Relaxed point defects in TiSe4Li3Tl (Pnma)

Each is one defect in a periodic cell, named by the atoms that it adds and removes. Nearby atoms may have rearranged, and its site needn't be the most stable one. Unless it was free, the lattice is the bulk crystal's, which may come from another functional.

Ti in place of one Se atom (Li24Se31Ti9Tl8, charge +2, atomic moments summing to 3.1 μB), relaxed in r2SCAN+rVV10:
72
Lattice="0 8.5449 -7.6889 0 8.5449 7.6889 14.059 0 0" pbc="T T T"
Li 11.319 8.265 -6.837
Se 2.375 8.545 -6.219
Se 5.863 6.473 -5.426
Se 6.116 10.682 -5.299
Se 9.794 8.767 -4.955
Li 4.547 8.669 -4.888
Li 8.382 6.449 -4.768
Ti 8.378 10.68 -4.487
Tl 14.019 8.7 -3.969
Ti 10.837 10.68 -3.235
Ti 5.741 6.398 -3.051
Li 9.505 4.338 -2.821
Li 5.812 10.68 -2.731
Se 4.619 4.399 -2.36
Li 9.333 8.283 -2.421
Li 9.325 13.072 -2.419
Se 4.727 8.408 -2.3
Se 4.728 12.95 -2.297
Se 7.964 6.274 -2.159
Se 8.38 10.679 -2.046
Se 0.951 6.578 -1.777
Se 0.944 14.787 -1.78
Se 1.179 2.138 -1.649
Se 11.727 4.532 -1.643
Se 11.685 8.671 -1.579
Se 1.356 10.681 -1.644
Se 11.677 12.7 -1.575
Li 12.699 2.143 -1.543
Li 2.397 4.458 -1.19
Li 2.562 8.471 -1.116
Li 2.557 12.895 -1.122
Ti 12.767 6.578 -0.954
Li 13.024 10.688 -0.887
Ti 12.764 14.791 -0.949
Tl 6.839 4.182 -0.104
Tl 6.97 8.467 0.099
Tl 6.967 12.885 0.1
Ti 1.665 2.134 0.675
Ti 1.428 10.682 0.748
Li 11.294 4.573 0.839
Li 1.27 6.487 0.877
Li 1.269 14.875 0.876
Li 11.593 8.755 1.091
Li 11.592 12.612 1.093
Se 12.815 6.498 1.439
Se 12.818 14.867 1.443
Se 2.371 4.268 1.473
Se 2.47 8.668 1.47
Se 2.474 12.697 1.464
Se 13.238 10.684 1.624
Se 6.081 10.676 2.212
Se 5.866 6.34 2.268
Se 9.404 8.661 2.293
Se 9.399 12.694 2.287
Se 9.792 4.051 2.735
Li 4.628 8.603 2.73
Li 4.63 12.75 2.729
Li 4.544 4.147 2.804
Li 8.382 6.365 2.93
Ti 8.345 10.677 3.014
Tl 13.991 4.13 3.71
Tl 0.152 8.48 3.69
Tl 0.159 12.891 3.689
Ti 5.74 6.415 4.643
Li 5.74 10.677 4.778
Li 9.507 8.475 4.877
Se 4.613 8.413 5.327
Se 8.287 10.681 5.401
Se 7.961 6.541 5.538
Se 11.729 8.297 6.056
Li 2.393 8.359 6.495
Tl 6.834 8.642 7.582

Ti in place of one Se atom (Li24Se31Ti9Tl8, charge +4, atomic moments summing to 1.6 μB), relaxed in r2SCAN+rVV10:
72
Lattice="0 8.5449 -7.6889 0 8.5449 7.6889 14.059 0 0" pbc="T T T"
Li 11.497 8.695 -6.58
Se 2.355 8.804 -5.856
Se 5.869 10.671 -5.74
Li 4.795 8.282 -5.606
Se 5.863 6.15 -5.473
Se 9.288 8.718 -5.414
Li 8.323 6.408 -4.829
Ti 8.204 10.673 -4.674
Ti 3.709 10.675 -4.57
Tl 13.987 4.282 -3.716
Tl 13.833 8.521 -3.648
Tl 13.832 12.835 -3.643
Ti 5.637 6.553 -3.149
Se 4.397 8.719 -2.865
Se 4.415 12.629 -2.862
Li 9.535 8.46 -2.826
Li 9.534 12.889 -2.835
Li 9.478 4.454 -2.704
Se 7.859 6.572 -2.273
Li 5.871 10.664 -2.267
Se 8.351 10.675 -2.31
Se 4.636 4.613 -2.209
Se 1.263 2.137 -1.489
Se 11.663 4.399 -1.466
Se 0.916 6.389 -1.458
Se 0.914 14.975 -1.468
Se 11.603 8.325 -1.391
Se 11.596 13.038 -1.394
Li 12.742 2.136 -0.955
Li 2.429 4.376 -1.046
Li 2.723 8.133 -1.015
Li 2.73 13.238 -1.029
Li 12.297 10.683 -0.83
Ti 12.718 6.355 -0.632
Ti 12.718 15.006 -0.638
Tl 7.138 4.442 -0.212
Tl 7.17 8.707 0.193
Tl 7.172 12.649 0.186
Ti 1.192 2.138 0.871
Li 11.492 4.119 1.108
Li 1.182 6.461 1.184
Li 11.567 8.577 1.244
Ti 1.284 10.684 1.193
Li 11.562 12.787 1.242
Li 1.185 14.902 1.174
Se 2.447 8.621 1.448
Se 2.454 12.745 1.435
Se 12.986 10.684 1.613
Se 13.03 2.135 1.683
Se 2.362 4.01 1.838
Se 12.747 6.318 1.768
Se 12.753 15.041 1.763
Li 4.805 4.518 2.108
Se 5.861 6.658 2.217
Se 9.277 4.086 2.266
Se 9.348 8.696 2.401
Se 6.024 10.677 2.441
Se 9.345 12.664 2.402
Li 8.326 6.403 2.852
Li 4.462 8.705 2.909
Li 4.462 12.648 2.902
Ti 8.289 10.679 3.211
Tl 13.979 8.541 3.972
Ti 5.644 6.257 4.543
Li 9.481 8.36 4.981
Li 5.704 10.674 5.045
Se 7.868 6.24 5.409
Se 4.637 8.19 5.487
Se 8.286 10.679 5.589
Se 11.662 8.42 6.224
Li 2.425 8.444 6.642
Tl 7.153 8.365 7.478

Ti in place of one Se atom (Li24Se31Ti9Tl8, charge -2, atomic moments summing to 1.9 μB), relaxed in r2SCAN+rVV10:
72
Lattice="0 8.5449 -7.6889 0 8.5449 7.6889 14.059 0 0" pbc="T T T"
Tl 7.034 8.679 -7.549
Li 11.569 8.429 -6.698
Se 2.416 8.566 -6.235
Tl 13.029 10.84 -5.492
Se 5.861 6.453 -5.351
Se 5.931 10.689 -5.32
Se 9.574 8.714 -5.161
Li 4.471 8.644 -4.824
Li 8.387 6.437 -4.747
Ti 8.268 10.688 -4.52
Tl 0.009 8.25 -4.246
Tl 0.055 4.383 -3.895
Ti 10.966 10.697 -3.615
Ti 5.79 6.398 -2.969
Li 9.607 4.38 -2.747
Li 5.85 10.701 -2.718
Li 9.386 8.367 -2.587
Li 9.367 13.045 -2.617
Se 4.682 4.409 -2.264
Se 4.755 8.395 -2.205
Se 4.777 13.013 -2.203
Se 8.035 6.328 -2.126
Se 8.44 10.711 -2.028
Se 11.748 12.768 -1.92
Se 11.73 8.691 -1.762
Se 0.985 14.944 -1.804
Se 1.195 2.204 -1.563
Se 1.547 10.616 -1.614
Se 11.767 4.548 -1.527
Se 1.037 6.434 -1.477
Li 13.15 10.755 -1.237
Li 2.459 12.952 -1.194
Ti 12.758 14.829 -1.112
Li 2.478 4.353 -0.965
Li 2.559 8.381 -0.955
Li 12.806 2.212 -0.925
Ti 12.795 6.631 -0.918
Tl 7.051 8.556 0.084
Tl 7.05 12.878 0.079
Tl 7.02 4.189 0.157
Ti 1.436 10.708 0.748
Li 11.509 12.594 0.748
Li 1.213 14.946 0.807
Ti 1.388 2.154 0.879
Li 11.542 8.885 0.871
Li 11.589 4.47 1.076
Li 1.153 6.37 1.137
Se 12.748 14.745 1.279
Se 13.182 10.774 1.408
Se 12.689 6.699 1.467
Se 2.453 12.756 1.457
Se 2.402 4.217 1.584
Se 2.404 8.694 1.615
Se 5.856 6.43 2.339
Se 9.444 8.742 2.335
Se 6.1 10.72 2.299
Se 9.474 12.707 2.332
Se 9.514 4.134 2.495
Li 4.581 8.67 2.839
Li 4.562 12.767 2.809
Li 4.505 4.21 2.877
Li 8.387 6.442 2.928
Ti 8.372 10.731 3.082
Tl 14.011 8.681 3.803
Ti 5.792 6.475 4.721
Li 9.573 8.525 4.927
Li 5.822 10.715 4.902
Se 4.699 8.467 5.45
Se 8.347 10.729 5.464
Se 8.041 6.55 5.55
Se 11.735 8.428 6.127
Li 2.381 8.502 6.558

Ti in place of one Se atom (Li24Se31Ti9Tl8, charge +3, atomic moments summing to 2.4 μB), loosely relaxed in r2SCAN+rVV10:
72
Lattice="0 8.5449 -7.6889 0 8.5449 7.6889 14.059 0 0" pbc="T T T"
Li 11.513 8.692 -6.573
Se 2.347 8.756 -5.94
Se 5.963 10.67 -5.623
Se 5.839 6.197 -5.467
Li 4.798 8.381 -5.473
Se 9.312 8.685 -5.425
Li 8.304 6.409 -4.819
Ti 8.257 10.671 -4.696
Ti 3.548 10.682 -4.507
Tl 14.006 4.27 -3.693
Tl 13.877 8.503 -3.716
Tl 13.867 12.862 -3.716
Ti 5.647 6.537 -3.135
Li 9.532 8.453 -2.836
Se 4.401 8.645 -2.82
Se 4.405 12.701 -2.82
Li 9.528 12.891 -2.842
Li 9.449 4.449 -2.69
Li 5.887 10.67 -2.568
Se 7.865 6.563 -2.254
Se 8.352 10.672 -2.327
Se 4.628 4.604 -2.209
Se 1.254 2.138 -1.488
Se 11.664 4.409 -1.473
Se 0.914 6.382 -1.469
Se 0.909 14.984 -1.477
Se 11.628 8.343 -1.416
Se 11.618 13.028 -1.415
Li 2.438 4.364 -1.009
Li 2.744 8.091 -1
Li 2.744 13.279 -1.007
Li 12.745 2.138 -0.939
Li 12.366 10.687 -0.854
Ti 12.72 6.372 -0.649
Ti 12.718 14.995 -0.65
Tl 7.125 4.415 -0.141
Tl 7.117 16.927 -0.138
Tl 7.122 8.706 0.158
Tl 7.127 12.646 0.153
Ti 1.204 2.138 0.872
Li 11.511 4.127 1.112
Li 1.195 6.443 1.173
Li 11.543 8.593 1.224
Ti 1.285 10.686 1.227
Li 11.542 12.777 1.226
Li 1.198 14.923 1.164
Se 2.455 12.751 1.446
Se 2.448 8.62 1.45
Se 12.983 10.686 1.603
Se 13.034 2.137 1.693
Se 12.749 6.346 1.745
Se 12.755 15.019 1.743
Se 2.346 4.065 1.753
Li 4.807 4.422 2.191
Se 5.834 6.61 2.212
Se 9.307 4.111 2.258
Se 9.334 8.687 2.405
Se 6.016 10.675 2.448
Se 9.334 12.66 2.406
Li 8.301 6.39 2.862
Li 4.476 8.683 2.906
Li 4.478 12.67 2.907
Ti 8.282 10.674 3.213
Tl 13.994 8.557 3.995
Ti 5.646 6.268 4.547
Li 9.449 8.352 4.998
Li 5.699 10.679 5.053
Se 7.866 6.239 5.429
Se 4.623 8.201 5.479
Se 8.278 10.673 5.589
Se 11.663 8.413 6.218
Li 2.434 8.458 6.676

Ti in place of one Se atom (Li24Se31Ti9Tl8, charge +1, atomic moments summing to 3.6 μB), relaxed in r2SCAN+rVV10:
72
Lattice="0 8.5449 -7.6889 0 8.5449 7.6889 14.059 0 0" pbc="T T T"
Li 11.37 8.333 -6.821
Se 2.389 8.566 -6.212
Se 5.862 6.47 -5.42
Se 6.122 10.682 -5.295
Se 9.753 8.751 -5.01
Li 4.548 8.68 -4.877
Li 8.389 6.455 -4.771
Ti 8.404 10.683 -4.476
Tl 13.861 8.779 -4.071
Ti 10.928 10.676 -3.277
Ti 5.751 6.4 -3.041
Li 9.517 4.339 -2.802
Li 5.84 10.68 -2.735
Li 9.346 8.305 -2.476
Li 9.347 13.057 -2.469
Se 4.636 4.4 -2.345
Se 4.731 8.409 -2.285
Se 4.734 12.952 -2.284
Se 7.98 6.288 -2.157
Se 8.4 10.681 -2.04
Se 1.209 2.139 -1.662
Se 0.959 6.536 -1.725
Se 1.337 10.68 -1.651
Se 0.955 14.825 -1.727
Se 11.724 4.49 -1.622
Se 11.67 8.634 -1.592
Se 11.667 12.731 -1.578
Li 12.738 2.139 -1.534
Li 2.408 4.454 -1.167
Li 2.523 8.462 -1.14
Li 2.523 12.9 -1.145
Ti 12.767 6.555 -0.948
Li 13 10.681 -0.922
Ti 12.767 14.81 -0.941
Tl 6.878 0.094 -0.063
Tl 6.878 4.183 -0.063
Tl 6.992 8.481 0.087
Tl 6.986 12.878 0.089
Ti 1.652 2.137 0.677
Ti 1.409 10.682 0.739
Li 11.361 4.498 0.861
Li 1.25 6.46 0.903
Li 1.25 14.904 0.904
Li 11.595 8.736 1.066
Li 11.596 12.627 1.075
Se 2.387 4.253 1.478
Se 12.793 6.485 1.454
Se 2.459 8.665 1.458
Se 2.461 12.699 1.454
Se 12.792 14.883 1.459
Se 13.218 10.68 1.611
Se 6.078 10.679 2.222
Se 5.869 6.347 2.274
Se 9.412 8.672 2.304
Se 9.406 12.691 2.301
Se 9.763 4.066 2.685
Li 4.611 8.604 2.735
Li 4.611 12.755 2.734
Li 4.547 4.139 2.812
Li 8.395 6.362 2.922
Ti 8.343 10.68 3.027
Tl 13.838 4.043 3.616
Tl 0.136 8.45 3.699
Tl 0.141 12.912 3.701
Ti 5.752 6.415 4.65
Li 5.742 10.678 4.79
Li 9.517 8.479 4.891
Se 4.634 8.411 5.343
Se 8.284 10.682 5.412
Se 7.978 6.529 5.535
Se 11.727 8.33 6.069
Li 2.404 8.365 6.518

Ti in place of one Se atom (Li24Se31Ti9Tl8, charge +5, atomic moments summing to 0.9 μB), relaxed in r2SCAN+rVV10:
72
Lattice="0 8.5449 -7.6889 0 8.5449 7.6889 14.059 0 0" pbc="T T T"
Li 11.473 8.718 -6.586
Se 2.347 8.804 -5.848
Li 4.8 8.284 -5.662
Se 5.826 6.125 -5.507
Se 9.264 8.716 -5.438
Li 8.313 6.391 -4.864
Ti 8.192 10.671 -4.688
Ti 3.728 10.676 -4.587
Tl 13.993 4.301 -3.643
Tl 13.833 8.562 -3.62
Tl 13.837 12.797 -3.614
Ti 5.647 6.57 -3.182
Li 9.55 8.448 -2.854
Se 4.428 8.735 -2.881
Se 4.441 12.608 -2.877
Li 9.545 12.9 -2.861
Li 9.477 4.456 -2.703
Se 7.864 6.576 -2.304
Se 8.387 10.673 -2.323
Se 4.598 4.69 -2.177
Li 5.899 10.665 -2.208
Se 1.242 2.139 -1.471
Se 11.676 4.398 -1.475
Se 0.933 6.401 -1.422
Se 0.931 14.966 -1.431
Se 11.589 8.294 -1.34
Se 11.583 13.075 -1.349
Li 2.409 4.351 -1.002
Li 3.011 7.788 -1
Li 3.019 13.59 -1.016
Li 12.728 2.139 -0.935
Li 11.801 10.685 -0.781
Ti 12.731 6.337 -0.601
Ti 12.728 15.03 -0.61
Tl 7.153 4.467 -0.222
Tl 7.207 8.718 0.187
Tl 7.21 12.634 0.181
Ti 1.241 10.684 0.746
Ti 1.178 2.14 0.89
Li 11.47 4.102 1.108
Li 1.175 6.467 1.231
Li 1.173 14.896 1.221
Li 11.597 8.514 1.311
Li 11.594 12.853 1.305
Se 2.385 8.755 1.397
Se 2.388 12.614 1.387
Se 13.113 10.685 1.575
Se 13.02 2.138 1.704
Se 2.357 4.013 1.843
Se 12.756 6.28 1.798
Se 12.758 15.084 1.789
Se 5.868 2.124 1.901
Li 4.816 4.513 2.029
Se 9.254 4.085 2.244
Se 5.82 6.682 2.182
Se 9.358 8.709 2.405
Se 9.358 12.644 2.404
Se 6.002 10.675 2.472
Li 8.311 6.413 2.819
Li 4.44 8.708 2.939
Li 4.441 12.644 2.931
Ti 8.275 10.676 3.228
Tl 13.994 8.526 4.041
Ti 5.649 6.234 4.508
Li 9.477 8.35 4.985
Li 5.698 10.679 5.088
Se 7.867 6.231 5.38
Se 4.595 8.105 5.521
Se 8.282 10.677 5.606
Se 11.677 8.427 6.208
Li 2.404 8.472 6.688
Tl 7.158 8.337 7.47

Ti in place of one Se atom (Li24Se31Ti9Tl8, charge -1, atomic moments summing to 2.3 μB), relaxed in r2SCAN+rVV10:
72
Lattice="0 8.5449 -7.6889 0 8.5449 7.6889 14.059 0 0" pbc="T T T"
Li 11.428 8.331 -6.778
Se 2.405 8.552 -6.227
Se 5.874 6.46 -5.354
Tl 13.056 10.907 -5.42
Se 5.921 10.702 -5.342
Se 9.626 8.748 -5.122
Li 4.483 8.651 -4.827
Li 8.404 6.454 -4.744
Ti 8.252 10.695 -4.544
Tl 0.041 8.308 -4.089
Ti 10.959 10.735 -3.551
Ti 5.793 6.403 -2.973
Li 9.586 4.38 -2.762
Li 5.86 10.712 -2.736
Li 9.396 8.359 -2.569
Li 9.365 13.069 -2.601
Se 4.673 4.42 -2.257
Se 4.769 8.409 -2.217
Se 4.777 13.009 -2.205
Se 8.034 6.331 -2.124
Se 8.469 10.714 -2.062
Se 11.748 12.781 -1.872
Se 0.987 14.928 -1.795
Se 11.732 8.698 -1.724
Se 1.206 2.178 -1.558
Se 11.768 4.559 -1.583
Se 1.526 10.601 -1.621
Se 1.046 6.441 -1.506
Li 13.139 10.764 -1.187
Li 2.464 12.931 -1.201
Ti 12.775 14.837 -1.086
Li 12.801 2.243 -0.987
Li 2.464 4.356 -0.96
Li 2.586 8.384 -0.96
Ti 12.797 6.627 -0.927
Tl 6.993 0.125 0.097
Tl 7.003 4.21 0.126
Tl 7.054 8.557 0.087
Tl 7.054 12.877 0.086
Ti 1.442 10.696 0.745
Li 11.532 12.608 0.792
Li 1.23 14.927 0.813
Ti 1.43 2.133 0.857
Li 11.568 8.858 0.912
Li 11.473 4.485 0.966
Li 1.169 6.41 1.108
Se 12.77 14.778 1.311
Se 13.196 10.764 1.441
Se 2.464 12.741 1.446
Se 12.702 6.634 1.454
Se 2.307 4.198 1.633
Se 2.419 8.685 1.605
Se 5.85 6.418 2.332
Se 9.448 8.734 2.332
Se 6.098 10.722 2.288
Se 9.47 12.713 2.324
Se 9.524 4.135 2.525
Li 4.594 8.664 2.828
Li 4.568 12.775 2.804
Li 4.475 4.207 2.884
Li 8.385 6.44 2.933
Ti 8.371 10.728 3.074
Tl 14.039 8.642 3.773
Tl 0.09 12.886 3.769
Ti 5.789 6.471 4.714
Li 9.569 8.523 4.925
Li 5.804 10.724 4.882
Se 4.699 8.467 5.44
Se 8.336 10.728 5.459
Se 8.032 6.558 5.557
Se 11.746 8.43 6.113
Li 2.399 8.47 6.554

Ti in place of one Li atom (Li23Se32Ti9Tl8, charge +3), loosely relaxed in r2SCAN+rVV10:
72
Lattice="0 8.5449 -7.6889 0 8.5449 7.6889 14.059 0 0" pbc="T T T"
Li 11.606 8.671 -6.635
Se 2.462 8.605 -6.132
Se 5.711 6.51 -5.441
Se 5.937 10.64 -5.446
Se 9.43 8.688 -5.318
Ti 4.598 8.65 -5.029
Li 8.391 6.427 -4.888
Ti 8.332 10.621 -4.582
Tl 14.031 12.851 -3.77
Tl 13.969 8.508 -3.677
Ti 5.745 6.378 -2.984
Li 9.614 4.349 -2.836
Li 9.551 12.877 -2.763
Li 9.548 8.435 -2.72
Li 5.731 10.78 -2.748
Se 4.432 8.462 -2.624
Se 4.702 4.428 -2.295
Se 7.963 6.395 -2.275
Se 4.66 12.997 -2.292
Se 8.24 10.636 -2.222
Se 0.944 6.388 -1.562
Se 1.265 10.697 -1.567
Se 1.339 2.129 -1.549
Se 11.687 4.379 -1.477
Se 11.71 8.398 -1.521
Se 11.697 12.968 -1.518
Se 0.956 14.966 -1.547
Li 2.444 4.401 -1.061
Li 12.84 2.12 -1.017
Li 2.295 8.445 -0.999
Li 12.79 10.701 -0.99
Li 2.462 12.937 -1.039
Ti 12.74 14.973 -0.768
Ti 12.738 6.383 -0.748
Tl 7.127 4.24 -0.08
Tl 7.078 12.819 -0.077
Tl 7.006 8.57 0.199
Ti 1.327 2.192 0.799
Ti 1.293 10.693 0.815
Li 1.173 14.843 1.024
Li 11.593 4.138 1.098
Li 1.207 6.463 1.062
Li 11.602 8.665 1.067
Li 11.595 12.718 1.068
Se 2.331 4.179 1.523
Se 2.374 8.696 1.537
Se 13.176 2.118 1.602
Se 12.743 6.403 1.627
Se 13.095 10.684 1.609
Se 2.348 12.698 1.559
Se 12.761 14.977 1.617
Se 5.787 6.369 2.234
Se 9.336 8.697 2.198
Se 6.054 10.714 2.239
Se 9.354 4.04 2.327
Se 9.368 12.707 2.268
Li 4.427 4.269 2.838
Li 8.335 6.382 2.799
Li 4.539 8.636 2.786
Li 4.452 12.619 2.786
Ti 8.328 10.707 3.012
Tl 14.03 8.541 3.833
Tl 14.011 12.812 3.838
Ti 5.779 6.403 4.615
Li 9.606 8.434 4.803
Li 5.821 10.658 4.841
Se 8.053 6.39 5.391
Se 4.766 8.416 5.398
Se 8.348 10.691 5.387
Se 11.691 8.43 6.169
Li 2.512 8.385 6.468
Tl 7.267 8.548 7.386

Ti in place of one Li atom (Li23Se32Ti9Tl8, charge +2, atomic moments summing to 0.9 μB), loosely relaxed in r2SCAN+rVV10:
72
Lattice="0 8.5449 -7.6889 0 8.5449 7.6889 14.059 0 0" pbc="T T T"
Li 11.606 8.667 -6.626
Se 2.418 8.594 -6.108
Se 5.743 6.504 -5.519
Se 5.975 10.624 -5.44
Se 9.444 8.675 -5.314
Ti 4.603 8.619 -4.952
Li 8.344 6.422 -4.872
Ti 8.342 10.62 -4.598
Tl 14.033 4.267 -3.836
Tl 14.039 12.841 -3.777
Tl 13.986 8.513 -3.69
Ti 5.713 6.414 -3.067
Li 9.574 4.386 -2.825
Li 5.739 10.767 -2.755
Li 9.543 12.876 -2.782
Li 9.531 8.416 -2.715
Se 4.499 8.481 -2.493
Se 4.653 4.435 -2.336
Se 7.955 6.413 -2.272
Se 4.654 12.997 -2.305
Se 8.264 10.644 -2.235
Se 1.248 10.694 -1.563
Se 0.958 14.965 -1.555
Se 1.33 2.11 -1.535
Se 11.691 4.384 -1.486
Se 0.943 6.391 -1.548
Se 11.709 8.397 -1.513
Se 11.698 12.97 -1.52
Li 2.466 4.388 -1.057
Li 12.84 2.123 -1.002
Li 2.355 8.451 -1.01
Li 12.781 10.697 -0.982
Li 2.466 12.929 -1.04
Ti 12.747 14.971 -0.769
Ti 12.738 6.384 -0.744
Tl 7.05 4.269 -0.143
Tl 7.077 12.816 -0.069
Tl 6.981 8.564 0.126
Ti 1.331 2.161 0.82
Ti 1.283 10.689 0.817
Li 1.195 14.861 1.026
Li 11.585 4.138 1.097
Li 1.219 6.449 1.062
Li 11.593 8.659 1.076
Li 11.59 12.721 1.07
Se 2.337 4.159 1.539
Se 2.364 8.695 1.548
Se 13.165 2.12 1.611
Se 12.753 6.401 1.632
Se 13.086 10.685 1.618
Se 2.347 12.686 1.557
Se 12.774 14.971 1.612
Se 5.771 6.38 2.231
Se 9.339 8.691 2.204
Se 6.056 10.719 2.232
Se 9.351 4.047 2.309
Se 9.378 12.711 2.27
Li 4.472 4.233 2.817
Li 8.319 6.378 2.78
Li 4.55 8.651 2.782
Li 4.491 12.667 2.77
Ti 8.329 10.706 3.002
Tl 14.037 8.545 3.845
Ti 5.771 6.41 4.609
Li 9.585 8.432 4.805
Li 5.804 10.701 4.835
Se 8.048 6.385 5.373
Se 4.764 8.426 5.389
Se 8.346 10.694 5.378
Se 11.691 8.425 6.172
Li 2.538 8.382 6.53
Tl 7.251 8.536 7.443

Ti in place of one Tl atom (Li24Se32Ti9Tl7, charge +3), loosely relaxed in r2SCAN+rVV10:
72
Lattice="0 8.5449 -7.6889 0 8.5449 7.6889 14.059 0 0" pbc="T T T"
Li 11.394 8.698 -6.458
Se 12.929 6.524 -5.692
Se 5.659 6.409 -5.415
Se 9.204 8.674 -5.435
Se 6.035 10.762 -5.411
Se 2.066 8.566 -5.31
Se 13.07 10.362 -5.338
Li 8.195 6.361 -4.913
Li 4.71 8.691 -4.792
Ti 8.318 10.74 -4.653
Ti 13.889 8.244 -4.195
Ti 5.713 6.38 -3.035
Li 9.46 4.377 -2.887
Li 9.359 8.427 -2.905
Li 5.817 10.759 -2.778
Li 9.523 12.981 -2.742
Se 0.958 6.706 -2.47
Se 11.993 8.546 -2.478
Se 4.582 4.39 -2.313
Se 7.996 6.372 -2.286
Se 4.792 8.427 -2.26
Se 8.374 10.707 -2.271
Se 4.67 13.018 -2.285
Se 11.817 4.518 -1.893
Se 1.183 10.725 -1.796
Ti 12.855 6.571 -1.37
Li 2.52 8.55 -1.367
Se 0.947 14.968 -1.365
Li 12.656 2.191 -1.193
Li 12.761 10.794 -1.161
Se 11.657 13.146 -1.249
Se 1.13 1.917 -1.092
Li 2.495 12.895 -1.142
Li 2.906 3.702 -0.666
Ti 12.794 15.075 -0.542
Tl 6.95 0.049 -0.045
Tl 7.046 4.279 -0.008
Tl 7.078 8.515 0.025
Tl 7.004 12.83 -0.018
Li 11.204 4.778 0.638
Ti 1.307 10.615 0.587
Li 1.409 6.309 0.864
Se 12.919 6.643 0.991
Li 11.507 8.761 1.067
Li 1.434 14.827 1.196
Ti 1.17 1.992 1.263
Se 2.37 8.602 1.28
Li 11.59 12.652 1.309
Se 2.441 12.514 1.437
Se 13.136 10.633 1.493
Se 2.199 4.04 1.819
Se 5.733 6.403 2.236
Se 6.109 10.653 2.232
Se 9.506 4.155 2.32
Se 9.447 8.614 2.349
Se 9.351 12.669 2.258
Li 4.543 8.665 2.689
Li 8.258 6.378 2.842
Li 4.597 12.658 2.774
Li 4.55 4.206 2.861
Ti 8.359 10.642 3.041
Tl 0.072 8.405 3.521
Tl 0.429 12.413 3.86
Tl 13.843 4.512 4.028
Ti 5.711 6.462 4.616
Li 5.825 10.715 4.827
Li 9.512 8.424 4.957
Se 4.628 8.495 5.296
Se 7.96 6.439 5.443
Se 8.349 10.689 5.424
Li 2.493 8.362 6.423
Se 11.681 8.435 6.378

Ti in place of one Tl atom (Li24Se32Ti9Tl7, charge +2, atomic moments summing to 0.9 μB), loosely relaxed in r2SCAN+rVV10:
72
Lattice="0 8.5449 -7.6889 0 8.5449 7.6889 14.059 0 0" pbc="T T T"
Li 11.419 8.689 -6.444
Se 12.898 6.528 -5.732
Se 9.193 8.69 -5.452
Se 5.689 6.406 -5.407
Se 2.109 8.535 -5.425
Se 13.025 10.428 -5.449
Se 6.022 10.753 -5.413
Li 8.22 6.366 -4.903
Li 4.631 8.675 -4.795
Ti 8.304 10.745 -4.662
Ti 13.891 8.29 -4.168
Ti 5.735 6.382 -3.03
Li 9.498 4.37 -2.865
Li 9.406 8.445 -2.911
Li 5.807 10.75 -2.789
Li 9.528 12.979 -2.747
Se 0.977 6.668 -2.42
Se 11.947 8.566 -2.404
Se 4.614 4.39 -2.302
Se 8.017 6.379 -2.284
Se 8.353 10.713 -2.281
Se 4.678 13.014 -2.281
Se 4.812 8.421 -2.246
Se 11.829 4.485 -1.865
Se 1.187 10.713 -1.822
Ti 12.862 6.58 -1.39
Li 2.503 8.517 -1.396
Se 0.95 14.976 -1.375
Se 11.644 13.148 -1.256
Li 12.758 10.797 -1.189
Li 2.476 12.896 -1.156
Se 1.156 1.909 -1.097
Li 12.7 2.198 -1.036
Li 2.874 3.729 -0.673
Ti 12.792 15.079 -0.55
Tl 6.933 0.049 -0.036
Tl 7.052 4.283 -0.004
Tl 7.094 8.517 0.022
Tl 7.014 12.832 -0.014
Ti 1.3 10.606 0.568
Li 11.3 4.712 0.68
Li 1.376 6.294 0.808
Se 12.919 6.65 0.989
Li 11.504 8.747 0.958
Li 1.379 14.807 1.218
Ti 1.167 1.978 1.273
Se 2.365 8.592 1.261
Li 11.63 12.704 1.325
Se 2.444 12.5 1.418
Se 13.125 10.627 1.462
Se 2.206 4.057 1.803
Se 5.739 6.408 2.24
Se 6.107 10.648 2.236
Se 9.477 4.167 2.307
Se 9.469 8.636 2.347
Se 9.359 12.665 2.265
Li 4.517 8.658 2.685
Li 8.267 6.401 2.84
Li 4.584 12.667 2.776
Li 4.52 4.207 2.852
Ti 8.361 10.647 3.046
Tl 0.054 8.411 3.541
Tl 0.388 12.412 3.904
Tl 13.839 4.509 3.976
Ti 5.708 6.462 4.619
Li 5.811 10.694 4.831
Li 9.535 8.435 4.965
Se 4.596 8.473 5.303
Se 7.961 6.451 5.44
Se 8.335 10.686 5.428
Se 11.688 8.455 6.368
Li 2.523 8.35 6.63
